Relaxed point defects in Co7NiSi16 (Fm-3m)

Each is one defect in a periodic cell, named by the atoms that it adds and removes. Nearby atoms may have rearranged, and its site needn't be the most stable one. Unless it was free, the lattice is the bulk crystal's, which may come from another functional.

Sb in place of one Co atom (Co27Ni4SbSi64), relaxed in r2SCAN:
96
Lattice="0 10.6393 0 -10.6393 0 0 0 0 10.6393" pbc="T T T"
Ni -5.32 0 0
Sb 0 0 0
Co -7.965 2.675 0
Co -2.675 2.675 0
Co -5.32 5.32 0
Ni 0 5.32 0
Co -7.965 7.965 0
Co -2.675 7.965 0
Si -6.624 1.348 1.348
Si -4.016 1.348 1.348
Si -9.291 4.016 1.348
Si -6.633 4.006 1.334
Si -4.006 4.006 1.334
Si -1.348 4.016 1.348
Si -9.291 6.624 1.348
Si -6.633 6.633 1.334
Si -4.006 6.633 1.334
Si -1.348 6.624 1.348
Si -6.624 9.291 1.348
Si -4.016 9.291 1.348
Si -9.128 1.511 1.511
Si -1.511 1.511 1.511
Si -9.128 9.128 1.511
Si -1.511 9.128 1.511
Co -7.965 0 2.675
Co -2.675 0 2.675
Co -5.32 2.667 2.667
Co 0 2.675 2.675
Co -7.972 5.32 2.667
Co -2.667 5.32 2.667
Co -5.32 7.972 2.667
Co 0 7.965 2.675
Si -9.291 1.348 4.016
Si -6.633 1.334 4.006
Si -4.006 1.334 4.006
Si -1.348 1.348 4.016
Si -9.305 4.006 4.006
Si -6.661 3.979 3.979
Si -3.979 3.979 3.979
Si -1.334 4.006 4.006
Si -9.305 6.633 4.006
Si -1.334 6.633 4.006
Si -6.661 6.661 3.979
Si -3.979 6.661 3.979
Si -9.291 9.291 4.016
Si -6.633 9.305 4.006
Si -4.006 9.305 4.006
Si -1.348 9.291 4.016
Co -5.32 0 5.32
Ni 0 0 5.32
Co -7.972 2.667 5.32
Co -2.667 2.667 5.32
Ni -5.32 5.32 5.32
Co 0 5.32 5.32
Co -7.972 7.972 5.32
Co -2.667 7.972 5.32
Si -9.291 1.348 6.624
Si -6.633 1.334 6.633
Si -4.006 1.334 6.633
Si -1.348 1.348 6.624
Si -9.305 4.006 6.633
Si -1.334 4.006 6.633
Si -9.305 6.633 6.633
Si -1.334 6.633 6.633
Si -9.291 9.291 6.624
Si -6.633 9.305 6.633
Si -4.006 9.305 6.633
Si -1.348 9.291 6.624
Si -6.661 3.979 6.661
Si -3.979 3.979 6.661
Si -6.661 6.661 6.661
Si -3.979 6.661 6.661
Co -7.965 0 7.965
Co -2.675 0 7.965
Co -5.32 2.667 7.972
Co 0 2.675 7.965
Co -7.972 5.32 7.972
Co -2.667 5.32 7.972
Co -5.32 7.972 7.972
Co 0 7.965 7.965
Si -9.128 1.511 9.128
Si -1.511 1.511 9.128
Si -9.128 9.128 9.128
Si -1.511 9.128 9.128
Si -6.624 1.348 9.291
Si -4.016 1.348 9.291
Si -9.291 4.016 9.291
Si -6.633 4.006 9.305
Si -4.006 4.006 9.305
Si -1.348 4.016 9.291
Si -9.291 6.624 9.291
Si -6.633 6.633 9.305
Si -4.006 6.633 9.305
Si -1.348 6.624 9.291
Si -6.624 9.291 9.291
Si -4.016 9.291 9.291

Sb in place of one Ni atom (Co28Ni3SbSi64), relaxed in r2SCAN:
96
Lattice="0 10.6393 0 -10.6393 0 0 0 0 10.6393" pbc="T T T"
Co -10.637 0.001 0.001
Ni -5.317 0.002 0.001
Co -7.983 2.655 0.001
Co -2.651 2.655 0.001
Ni -10.637 5.321 0.001
Co -5.317 5.321 0.001
Co -7.983 7.987 0.001
Co -2.651 7.987 0.001
Si -9.312 1.326 1.325
Si -6.67 1.331 1.33
Si -3.964 1.331 1.33
Si -1.322 1.326 1.326
Si -9.308 3.968 1.33
Si -6.647 3.991 1.294
Si -3.987 3.991 1.294
Si -1.326 3.968 1.33
Si -9.308 6.674 1.33
Si -6.647 6.651 1.294
Si -3.987 6.651 1.294
Si -1.326 6.675 1.33
Si -9.312 9.316 1.326
Si -6.67 9.312 1.33
Si -3.964 9.312 1.33
Si -1.322 9.316 1.326
Co -5.317 2.641 2.641
Co -7.997 5.321 2.641
Co -2.637 5.321 2.641
Co -5.317 8.001 2.641
Co -7.983 0.001 2.654
Co -2.651 0.001 2.654
Co -10.637 2.655 2.654
Co -10.637 7.988 2.654
Si -6.837 3.801 3.801
Si -3.797 3.802 3.801
Si -6.837 6.841 3.801
Si -3.797 6.841 3.801
Si -9.308 1.33 3.967
Si -6.647 1.294 3.991
Si -3.987 1.295 3.991
Si -1.326 1.33 3.967
Si -9.344 3.991 3.991
Si -1.29 3.991 3.991
Si -9.344 6.651 3.991
Si -1.29 6.651 3.991
Si -9.308 9.312 3.967
Si -6.647 9.348 3.991
Si -3.987 9.348 3.991
Si -1.327 9.312 3.967
Ni -10.637 0.001 5.321
Co -5.317 0.001 5.321
Co -7.997 2.641 5.321
Co -2.637 2.641 5.321
Co -10.637 5.321 5.321
Sb -5.317 5.321 5.32
Co -7.997 8.001 5.321
Co -2.637 8.001 5.321
Si -9.308 1.33 6.674
Si -6.647 1.294 6.65
Si -3.987 1.295 6.65
Si -1.326 1.331 6.674
Si -9.344 3.991 6.651
Si -1.29 3.991 6.651
Si -9.344 6.651 6.651
Si -1.29 6.651 6.65
Si -9.308 9.312 6.674
Si -6.647 9.348 6.651
Si -3.987 9.348 6.651
Si -1.327 9.312 6.674
Si -6.837 3.801 6.84
Si -3.797 3.802 6.84
Si -6.836 6.841 6.84
Si -3.798 6.841 6.84
Co -7.983 0.001 7.987
Co -2.651 0.001 7.987
Co -5.317 2.641 8
Co -10.637 2.655 7.987
Co -7.997 5.321 8
Co -2.637 5.321 8.001
Co -10.637 7.987 7.987
Co -5.317 8.001 8.001
Si -9.312 1.326 9.316
Si -6.67 1.331 9.311
Si -3.964 1.331 9.311
Si -1.322 1.326 9.316
Si -9.307 3.968 9.311
Si -6.647 3.991 9.347
Si -3.987 3.991 9.347
Si -1.326 3.968 9.311
Si -9.308 6.674 9.311
Si -6.647 6.651 9.347
Si -3.987 6.651 9.347
Si -1.326 6.674 9.311
Si -9.312 9.316 9.315
Si -6.67 9.312 9.311
Si -3.964 9.312 9.311
Si -1.322 9.316 9.315

Sb in place of one Si atom (Co28Ni4SbSi63), relaxed in r2SCAN:
96
Lattice="0 10.6393 0 -10.6393 0 0 0 0 10.6393" pbc="T T T"
Si -6.646 3.992 1.237
Si -9.315 1.323 1.323
Si -6.665 1.33 1.33
Si -3.945 1.32 1.319
Si -1.325 1.323 1.323
Si -9.308 3.973 1.33
Si -3.975 3.995 1.311
Si -1.341 3.976 1.337
Si -9.318 6.692 1.32
Si -6.643 6.663 1.311
Si -3.986 6.652 1.323
Si -1.341 6.671 1.34
Si -9.315 9.313 1.322
Si -6.662 9.297 1.337
Si -3.967 9.298 1.34
Si -1.325 9.313 1.323
Co -5.263 2.605 2.605
Co -8.033 5.375 2.605
Co -0.004 2.653 2.652
Co -2.651 5.328 2.653
Co -5.31 7.987 2.653
Co -0.005 7.989 2.659
Co -7.986 10.634 2.652
Co -2.649 10.633 2.659
Si -6.645 1.238 3.992
Si -9.308 1.331 3.972
Si -3.975 1.312 3.995
Si -1.341 1.338 3.976
Si -9.4 3.993 3.992
Sb -6.647 3.991 3.99
Si -3.881 3.971 3.97
Si -1.323 3.994 3.993
Si -9.326 6.663 3.995
Si -3.956 6.682 3.972
Si -1.325 6.655 3.993
Si -6.668 6.757 3.97
Si -9.3 9.297 3.976
Si -6.645 9.315 3.993
Si -3.983 9.313 3.993
Si -1.341 9.297 3.976
Co -2.651 2.653 5.328
Co -0.004 5.329 5.328
Co -7.985 7.987 5.328
Co -2.649 7.989 5.322
Co -5.309 10.634 5.328
Ni -0.004 10.634 5.323
Co -8.032 2.606 5.375
Ni -5.252 5.386 5.385
Si -9.318 1.32 6.692
Si -6.643 1.312 6.662
Si -3.986 1.324 6.652
Si -1.341 1.34 6.67
Si -9.326 3.995 6.662
Si -3.956 3.973 6.682
Si -1.325 3.994 6.655
Si -9.315 6.653 6.652
Si -6.666 6.682 6.681
Si -3.944 6.694 6.693
Si -1.324 6.653 6.653
Si -9.298 9.298 6.67
Si -6.644 9.313 6.655
Si -3.985 9.314 6.652
Si -1.341 9.297 6.67
Si -6.667 3.971 6.757
Co -5.31 2.653 7.987
Co -0.005 2.659 7.988
Co -7.985 5.328 7.987
Co -2.649 5.323 7.988
Co -5.315 7.989 7.988
Co 0 7.984 7.983
Co -7.979 10.633 7.988
Co -2.655 10.638 7.983
Si -9.315 1.323 9.313
Si -6.662 1.338 9.297
Si -3.967 1.34 9.297
Si -1.325 1.323 9.313
Si -9.3 3.976 9.297
Si -6.645 3.994 9.315
Si -3.983 3.994 9.313
Si -1.341 3.977 9.296
Si -9.298 6.671 9.297
Si -6.644 6.655 9.313
Si -3.985 6.653 9.313
Si -1.341 6.671 9.297
Si -9.315 9.314 9.313
Si -6.661 9.297 9.296
Si -3.968 9.297 9.297
Si -1.325 9.313 9.313
Co -7.986 2.652 10.634
Co -2.649 2.66 10.632
Co -5.309 5.329 10.634
Ni -0.004 5.323 10.634
Co -7.979 7.989 10.632
Co -2.655 7.983 10.638
Ni -5.315 10.634 10.633
Co -0.001 10.637 10.637

Al in place of one Co atom (AlCo27Ni4Si64), relaxed in r2SCAN:
96
Lattice="0 10.6393 0 -10.6393 0 0 0 0 10.6393" pbc="T T T"
Al -10.637 0.001 0.001
Ni -5.317 0.001 0.001
Co -7.973 2.665 0.001
Co -2.661 2.666 0.001
Ni -10.637 5.321 0.001
Co -5.317 5.321 0.001
Co -7.971 7.976 0.001
Co -2.663 7.976 0.001
Si -6.638 1.349 1.349
Si -3.996 1.35 1.349
Si -9.289 4.001 1.349
Si -6.639 3.999 1.331
Si -3.995 4 1.331
Si -1.345 4.001 1.349
Si -9.288 6.642 1.349
Si -6.638 6.643 1.331
Si -3.996 6.642 1.331
Si -1.346 6.641 1.349
Si -6.637 9.293 1.349
Si -3.997 9.293 1.349
Si -9.212 1.427 1.427
Si -1.422 1.427 1.427
Si -9.211 9.215 1.426
Si -1.423 9.215 1.426
Co -7.972 0.001 2.665
Co -2.662 0.001 2.665
Co -10.637 2.667 2.666
Co -5.317 2.666 2.665
Co -7.972 5.321 2.665
Co -2.662 5.321 2.666
Co -10.637 7.976 2.665
Co -5.317 7.976 2.666
Si -9.289 1.349 4
Si -6.639 1.331 3.999
Si -3.995 1.331 3.999
Si -1.346 1.35 4
Si -9.307 4 3.999
Si -6.66 3.979 3.978
Si -3.975 3.979 3.978
Si -1.327 4 4
Si -9.307 6.643 3.999
Si -1.327 6.643 3.999
Si -6.659 6.663 3.978
Si -3.975 6.663 3.979
Si -9.289 9.293 4
Si -6.638 9.311 3.999
Si -3.995 9.311 3.999
Si -1.345 9.293 4
Ni -10.637 0.001 5.321
Co -5.317 0.002 5.32
Co -7.972 2.666 5.321
Co -2.662 2.667 5.321
Co -10.636 5.321 5.321
Ni -5.318 5.321 5.32
Co -7.972 7.976 5.321
Co -2.662 7.976 5.321
Si -9.289 1.349 6.641
Si -6.638 1.331 6.642
Si -3.996 1.332 6.642
Si -1.346 1.35 6.641
Si -9.307 4 6.642
Si -1.327 4 6.642
Si -9.307 6.643 6.642
Si -1.327 6.643 6.642
Si -9.288 9.293 6.641
Si -6.638 9.311 6.642
Si -3.995 9.311 6.642
Si -1.345 9.293 6.641
Si -6.659 3.979 6.663
Si -3.975 3.979 6.663
Si -6.659 6.663 6.663
Si -3.975 6.663 6.662
Co -7.972 0.001 7.975
Co -2.662 0.002 7.976
Co -10.637 2.666 7.975
Co -5.317 2.666 7.976
Co -7.972 5.321 7.976
Co -2.662 5.321 7.975
Co -10.637 7.977 7.976
Co -5.317 7.976 7.975
Si -9.212 1.426 9.214
Si -1.423 1.427 9.215
Si -9.211 9.216 9.215
Si -1.423 9.215 9.215
Si -6.637 1.349 9.292
Si -3.997 1.35 9.292
Si -9.289 4.001 9.292
Si -6.639 3.999 9.311
Si -3.995 4 9.311
Si -1.345 4.001 9.292
Si -9.288 6.642 9.292
Si -6.638 6.643 9.31
Si -3.996 6.642 9.31
Si -1.346 6.641 9.292
Si -6.637 9.293 9.292
Si -3.997 9.292 9.292

Al in place of one Ni atom (AlCo28Ni3Si64), relaxed in r2SCAN:
96
Lattice="0 10.6393 0 -10.6393 0 0 0 0 10.6393" pbc="T T T"
Co -10.637 0.001 0.001
Ni -5.316 0.002 0.001
Co -7.981 2.657 0.001
Co -2.653 2.657 0.001
Ni -10.636 5.321 0.001
Co -5.317 5.321 0.001
Co -7.981 7.985 0.001
Co -2.653 7.985 0.001
Si -9.311 1.327 1.326
Si -6.666 1.339 1.339
Si -3.968 1.339 1.339
Si -1.323 1.327 1.326
Si -9.299 3.972 1.338
Si -6.647 3.991 1.309
Si -3.987 3.991 1.31
Si -1.335 3.972 1.338
Si -9.299 6.67 1.339
Si -6.647 6.651 1.309
Si -3.987 6.651 1.309
Si -1.335 6.67 1.338
Si -9.312 9.315 1.326
Si -6.666 9.303 1.338
Si -3.968 9.303 1.338
Si -1.323 9.315 1.327
Co -7.981 0.001 2.656
Co -2.653 0.001 2.657
Co -10.637 2.657 2.656
Co -5.317 2.653 2.652
Co -7.986 5.321 2.652
Co -2.647 5.321 2.651
Co -10.637 7.985 2.657
Co -5.317 7.99 2.651
Si -6.75 3.888 3.888
Si -3.884 3.889 3.888
Si -6.749 6.754 3.888
Si -3.885 6.753 3.887
Si -9.299 1.339 3.972
Si -6.647 1.31 3.99
Si -3.987 1.31 3.991
Si -1.335 1.339 3.972
Si -9.328 3.991 3.99
Si -1.306 3.991 3.99
Si -9.328 6.652 3.991
Si -1.306 6.651 3.991
Si -9.299 9.303 3.972
Si -6.647 9.332 3.99
Si -3.987 9.332 3.99
Si -1.335 9.303 3.972
Ni -10.637 0.001 5.321
Co -5.317 0.002 5.32
Co -7.987 2.652 5.321
Co -2.647 2.652 5.321
Co -10.637 5.321 5.32
Al -5.317 5.321 5.32
Co -7.986 7.99 5.321
Co -2.649 7.989 5.321
Si -9.299 1.339 6.67
Si -6.647 1.31 6.651
Si -3.987 1.31 6.65
Si -1.335 1.339 6.67
Si -9.328 3.991 6.651
Si -1.306 3.991 6.651
Si -9.328 6.651 6.651
Si -1.306 6.651 6.651
Si -9.299 9.303 6.67
Si -6.647 9.333 6.651
Si -3.987 9.332 6.651
Si -1.335 9.303 6.669
Si -6.75 3.888 6.753
Si -3.884 3.888 6.753
Si -6.749 6.754 6.753
Si -3.885 6.754 6.754
Co -7.981 0.001 7.985
Co -2.653 0.001 7.984
Co -10.637 2.657 7.985
Co -5.317 2.652 7.989
Co -7.986 5.321 7.989
Co -2.648 5.321 7.99
Co -10.637 7.985 7.984
Co -5.317 7.991 7.99
Si -9.311 1.327 9.315
Si -6.666 1.339 9.303
Si -3.968 1.339 9.302
Si -1.323 1.327 9.315
Si -9.299 3.972 9.303
Si -6.647 3.991 9.332
Si -3.987 3.991 9.332
Si -1.335 3.973 9.303
Si -9.299 6.67 9.302
Si -6.647 6.652 9.332
Si -3.987 6.651 9.332
Si -1.335 6.67 9.303
Si -9.311 9.315 9.315
Si -6.666 9.303 9.303
Si -3.968 9.303 9.303
Si -1.323 9.315 9.314

Al in place of one Si atom (AlCo28Ni4Si63), relaxed in r2SCAN:
96
Lattice="0 10.6393 0 -10.6393 0 0 0 0 10.6393" pbc="T T T"
Co 0 0 0
Co -2.66 7.979 -0.001
Si -9.312 1.328 1.328
Si -6.664 1.339 1.339
Si -3.958 1.326 1.326
Si -1.325 1.327 1.327
Si -9.3 3.975 1.339
Si -6.646 3.993 1.33
Si -3.987 3.993 1.322
Si -1.343 3.975 1.342
Si -3.992 6.647 1.327
Si -9.313 6.681 1.326
Si -6.647 6.652 1.322
Si -1.345 6.666 1.343
Si -9.313 9.314 1.327
Si -6.664 9.296 1.342
Si -3.974 9.295 1.343
Si -1.327 9.312 1.323
Co -5.281 2.621 2.621
Co -8.018 5.358 2.621
Co -0.003 2.658 2.658
Co -2.656 5.322 2.658
Co -5.317 7.984 2.658
Co -0.005 7.985 2.658
Co -7.981 10.636 2.658
Co -2.654 10.634 2.658
Si -9.3 1.339 3.975
Si -6.646 1.33 3.993
Si -3.987 1.322 3.993
Si -1.343 1.342 3.975
Si -9.309 3.993 3.993
Al -6.658 3.981 3.981
Si -3.977 3.973 3.973
Si -1.327 3.993 3.993
Si -1.327 6.649 3.992
Si -9.317 6.652 3.993
Si -6.667 6.662 3.973
Si -3.972 6.668 3.974
Si -9.297 9.296 3.975
Si -6.647 9.312 3.993
Si -3.99 9.313 3.992
Si -1.345 9.295 3.975
Co -2.656 2.658 5.322
Co -0.003 5.322 5.322
Co -7.981 7.984 5.322
Co -2.655 7.984 5.321
Co -5.318 10.636 5.322
Ni -0.007 10.633 5.321
Co -8.018 2.621 5.358
Ni -5.284 5.355 5.355
Si -3.992 1.327 6.647
Si -1.327 3.992 6.649
Si -9.312 6.647 6.647
Si -1.326 6.647 6.647
Si -6.647 9.313 6.649
Si -3.992 9.313 6.647
Si -9.313 1.326 6.681
Si -6.647 1.322 6.652
Si -1.345 1.343 6.666
Si -9.317 3.993 6.652
Si -6.667 3.973 6.662
Si -3.972 3.974 6.668
Si -6.666 6.668 6.668
Si -3.958 6.682 6.682
Si -9.296 9.295 6.666
Si -1.345 9.294 6.669
Co -2.66 -0.001 7.979
Co -5.317 2.658 7.984
Co -0.005 2.658 7.985
Co -7.981 5.322 7.984
Co -2.655 5.321 7.984
Co -5.318 7.984 7.984
Co -0.001 7.979 7.979
Co -7.981 10.634 7.985
Si -9.313 1.327 9.314
Si -6.664 1.342 9.296
Si -3.974 1.343 9.295
Si -1.327 1.323 9.312
Si -9.297 3.975 9.296
Si -6.647 3.993 9.312
Si -3.99 3.992 9.313
Si -1.345 3.975 9.295
Si -6.647 6.649 9.313
Si -3.992 6.647 9.313
Si -9.296 6.666 9.295
Si -1.345 6.669 9.294
Si -9.316 9.312 9.312
Si -6.665 9.295 9.295
Si -3.971 9.294 9.294
Si -1.327 9.313 9.313
Co -7.981 2.658 10.636
Co -2.654 2.658 10.634
Co -5.318 5.322 10.636
Ni -0.007 5.321 10.633
Co -7.981 7.985 10.634
Ni -5.318 10.633 10.633

Bi in place of one Co atom (BiCo27Ni4Si64), relaxed in r2SCAN:
96
Lattice="0 10.6393 0 -10.6393 0 0 0 0 10.6393" pbc="T T T"
Si -9.091 1.105 1.105
Si -1.549 1.105 1.105
Si -9.067 4.197 1.123
Si -1.573 4.197 1.123
Si -6.618 1.342 1.342
Si -4.022 1.342 1.342
Si -6.599 3.996 1.323
Si -4.04 3.996 1.323
Si -9.288 6.704 1.343
Si -6.628 6.664 1.317
Si -4.011 6.664 1.317
Si -1.352 6.704 1.343
Si -9.309 9.268 1.322
Si -6.646 9.275 1.333
Si -3.994 9.275 1.333
Si -1.33 9.268 1.322
Co -5.32 2.66 2.66
Bi 0 2.66 2.66
Co -7.954 5.342 2.663
Co -2.685 5.342 2.663
Co -5.32 7.979 2.66
Co 0 7.979 2.66
Co -7.954 10.617 2.656
Co -2.685 10.617 2.656
Si -6.599 1.323 3.996
Si -4.04 1.323 3.996
Si -6.618 3.977 3.977
Si -4.022 3.977 3.977
Si -9.309 6.691 3.997
Si -6.646 6.684 3.986
Si -3.994 6.684 3.986
Si -1.33 6.691 3.997
Si -9.288 9.255 3.977
Si -6.628 9.295 4.002
Si -4.011 9.295 4.002
Si -1.352 9.255 3.977
Si -9.067 1.123 4.197
Si -1.573 1.123 4.197
Si -9.091 4.215 4.215
Si -1.549 4.215 4.215
Co -7.954 2.663 5.342
Co -2.685 2.663 5.342
Ni -5.32 5.327 5.327
Co 0 5.344 5.344
Co -7.972 7.981 5.327
Co -2.667 7.981 5.327
Co -5.32 10.63 5.329
Ni 0 10.619 5.34
Si -9.288 1.343 6.704
Si -6.628 1.317 6.664
Si -4.011 1.317 6.664
Si -1.352 1.343 6.704
Si -9.309 3.997 6.691
Si -6.646 3.986 6.684
Si -3.994 3.986 6.684
Si -1.33 3.997 6.691
Si -9.301 6.664 6.664
Si -6.659 6.667 6.667
Si -3.981 6.667 6.667
Si -1.338 6.664 6.664
Si -9.285 9.28 6.679
Si -6.643 9.308 6.651
Si -3.996 9.308 6.651
Si -1.354 9.28 6.679
Co -5.32 2.66 7.979
Co 0 2.66 7.979
Co -7.972 5.327 7.981
Co -2.667 5.327 7.981
Co -5.32 7.979 7.979
Co 0 7.979 7.979
Co -7.972 10.632 7.978
Co -2.667 10.632 7.978
Si -9.309 1.322 9.268
Si -6.646 1.333 9.275
Si -3.994 1.333 9.275
Si -1.33 1.322 9.268
Si -9.288 3.977 9.255
Si -6.628 4.002 9.295
Si -4.011 4.002 9.295
Si -1.352 3.977 9.255
Si -9.285 6.679 9.28
Si -6.643 6.651 9.308
Si -3.996 6.651 9.308
Si -1.354 6.679 9.28
Si -9.301 9.295 9.295
Si -6.659 9.292 9.292
Si -3.981 9.292 9.292
Si -1.338 9.295 9.295
Co -7.954 2.656 10.617
Co -2.685 2.656 10.617
Co -5.32 5.329 10.63
Ni 0 5.34 10.619
Co -7.972 7.978 10.632
Co -2.667 7.978 10.632
Ni -5.32 10.632 10.632
Co 0 10.615 10.615

Bi in place of one Ni atom (BiCo28Ni3Si64), relaxed in r2SCAN:
96
Lattice="0 10.6393 0 -10.6393 0 0 0 0 10.6393" pbc="T T T"
Ni -5.32 0 0
Co 0 0 0
Co -7.988 2.652 0
Co -2.652 2.652 0
Co -5.32 5.32 0
Ni 0 5.32 0
Co -7.988 7.988 0
Co -2.652 7.988 0
Si -9.315 1.324 1.324
Si -6.675 1.325 1.325
Si -3.964 1.325 1.325
Si -1.324 1.324 1.324
Si -9.314 3.964 1.325
Si -6.649 3.99 1.287
Si -3.99 3.99 1.287
Si -1.325 3.964 1.325
Si -6.649 6.649 1.287
Si -3.99 6.649 1.287
Si -9.314 6.675 1.325
Si -1.325 6.675 1.325
Si -9.315 9.315 1.324
Si -6.675 9.314 1.325
Si -3.964 9.314 1.325
Si -1.324 9.315 1.324
Co -5.32 2.632 2.632
Co -8.007 5.32 2.632
Co -2.632 5.32 2.632
Co -5.32 8.007 2.632
Co -7.988 0 2.652
Co -2.652 0 2.652
Co 0 2.652 2.652
Co 0 7.988 2.652
Si -6.872 3.767 3.767
Si -3.767 3.767 3.767
Si -6.872 6.872 3.767
Si -3.767 6.872 3.767
Si -9.314 1.325 3.964
Si -6.649 1.287 3.99
Si -3.99 1.287 3.99
Si -1.325 1.325 3.964
Si -9.352 3.99 3.99
Si -1.287 3.99 3.99
Si -9.352 6.649 3.99
Si -1.287 6.649 3.99
Si -9.314 9.314 3.964
Si -1.325 9.314 3.964
Si -6.649 9.352 3.99
Si -3.99 9.352 3.99
Co -5.32 0 5.32
Ni 0 0 5.32
Co -8.007 2.632 5.32
Co -2.632 2.632 5.32
Bi -5.32 5.32 5.32
Co 0 5.32 5.32
Co -8.007 8.007 5.32
Co -2.632 8.007 5.32
Si -6.649 1.287 6.649
Si -3.99 1.287 6.649
Si -9.352 3.99 6.649
Si -1.287 3.99 6.649
Si -9.352 6.649 6.649
Si -1.287 6.649 6.649
Si -6.649 9.352 6.649
Si -3.99 9.352 6.649
Si -9.314 1.325 6.675
Si -1.325 1.325 6.675
Si -9.314 9.314 6.675
Si -1.325 9.314 6.675
Si -6.872 3.767 6.872
Si -3.767 3.767 6.872
Si -6.872 6.872 6.872
Si -3.767 6.872 6.872
Co -7.988 0 7.988
Co -2.652 0 7.988
Co -5.32 2.632 8.007
Co 0 2.652 7.988
Co -8.007 5.32 8.007
Co -2.632 5.32 8.007
Co -5.32 8.007 8.007
Co 0 7.988 7.988
Si -9.315 1.324 9.315
Si -6.675 1.325 9.314
Si -3.964 1.325 9.314
Si -1.324 1.324 9.315
Si -9.314 3.964 9.314
Si -1.325 3.964 9.314
Si -9.314 6.675 9.314
Si -1.325 6.675 9.314
Si -9.315 9.315 9.315
Si -6.675 9.314 9.314
Si -3.964 9.314 9.314
Si -1.324 9.315 9.315
Si -6.649 3.99 9.352
Si -3.99 3.99 9.352
Si -6.649 6.649 9.352
Si -3.99 6.649 9.352

Bi in place of one Si atom (BiCo28Ni4Si63), relaxed in r2SCAN:
96
Lattice="0 10.6393 0 -10.6393 0 0 0 0 10.6393" pbc="T T T"
Si -6.649 3.99 1.205
Si -9.319 1.32 1.32
Si -6.67 1.323 1.323
Si -3.935 1.304 1.304
Si -1.327 1.319 1.319
Si -9.317 3.969 1.323
Si -3.972 3.995 1.304
Si -1.343 3.974 1.333
Si -9.335 6.705 1.304
Si -6.645 6.667 1.304
Si -3.986 6.653 1.32
Si -1.343 6.672 1.336
Si -9.32 9.312 1.319
Si -6.665 9.296 1.333
Si -3.967 9.296 1.336
Si -1.327 9.312 1.319
Co -5.237 2.574 2.574
Co -0.011 2.647 2.647
Co -2.649 5.33 2.647
Co -8.065 5.402 2.574
Co -5.309 7.991 2.647
Co -7.992 10.629 2.647
Co -0.011 7.991 2.657
Co -2.648 10.628 2.657
Si -6.649 1.205 3.99
Si -9.317 1.323 3.969
Si -3.972 1.304 3.995
Si -1.343 1.333 3.974
Si -9.435 3.99 3.99
Bi -6.644 3.996 3.996
Si -3.849 3.966 3.966
Si -1.324 3.992 3.992
Si -9.335 6.667 3.995
Si -3.953 6.686 3.968
Si -1.327 6.657 3.992
Si -6.674 6.79 3.966
Si -9.307 9.296 3.974
Si -6.647 9.315 3.992
Si -3.982 9.312 3.992
Si -1.344 9.295 3.975
Co -2.649 2.647 5.33
Co -0.009 5.331 5.331
Co -7.992 7.991 5.33
Co -2.649 7.991 5.322
Co -5.308 10.63 5.331
Ni -0.011 10.628 5.322
Co -8.065 2.574 5.402
Ni -5.222 5.418 5.418
Si -9.335 1.304 6.705
Si -6.645 1.304 6.667
Si -3.986 1.32 6.653
Si -1.343 1.336 6.672
Si -9.335 3.995 6.667
Si -3.953 3.968 6.686
Si -1.327 3.992 6.657
Si -9.319 6.653 6.653
Si -6.671 6.686 6.686
Si -3.93 6.709 6.709
Si -1.326 6.654 6.654
Si -9.303 9.296 6.672
Si -6.647 9.312 6.657
Si -3.986 9.314 6.654
Si -1.344 9.295 6.672
Si -6.674 3.966 6.79
Co -5.309 2.647 7.991
Co -0.011 2.657 7.991
Co -7.992 5.33 7.991
Co -2.649 5.322 7.991
Co -5.317 7.991 7.991
Co -0.004 7.983 7.983
Co -7.982 10.628 7.991
Co -2.656 10.635 7.983
Si -9.32 1.319 9.312
Si -6.665 1.333 9.296
Si -3.967 1.336 9.296
Si -1.327 1.319 9.312
Si -9.307 3.974 9.296
Si -6.647 3.992 9.315
Si -3.982 3.992 9.312
Si -1.344 3.975 9.295
Si -9.303 6.672 9.296
Si -6.647 6.657 9.312
Si -3.986 6.654 9.314
Si -1.344 6.672 9.295
Si -9.32 9.312 9.312
Si -6.664 9.295 9.295
Si -3.968 9.295 9.295
Si -1.328 9.312 9.312
Co -7.992 2.647 10.629
Co -2.648 2.657 10.628
Co -5.308 5.331 10.63
Ni -0.011 5.322 10.628
Co -7.982 7.991 10.628
Co -2.656 7.983 10.635
Ni -5.317 10.628 10.628
Co -0.005 10.635 10.635
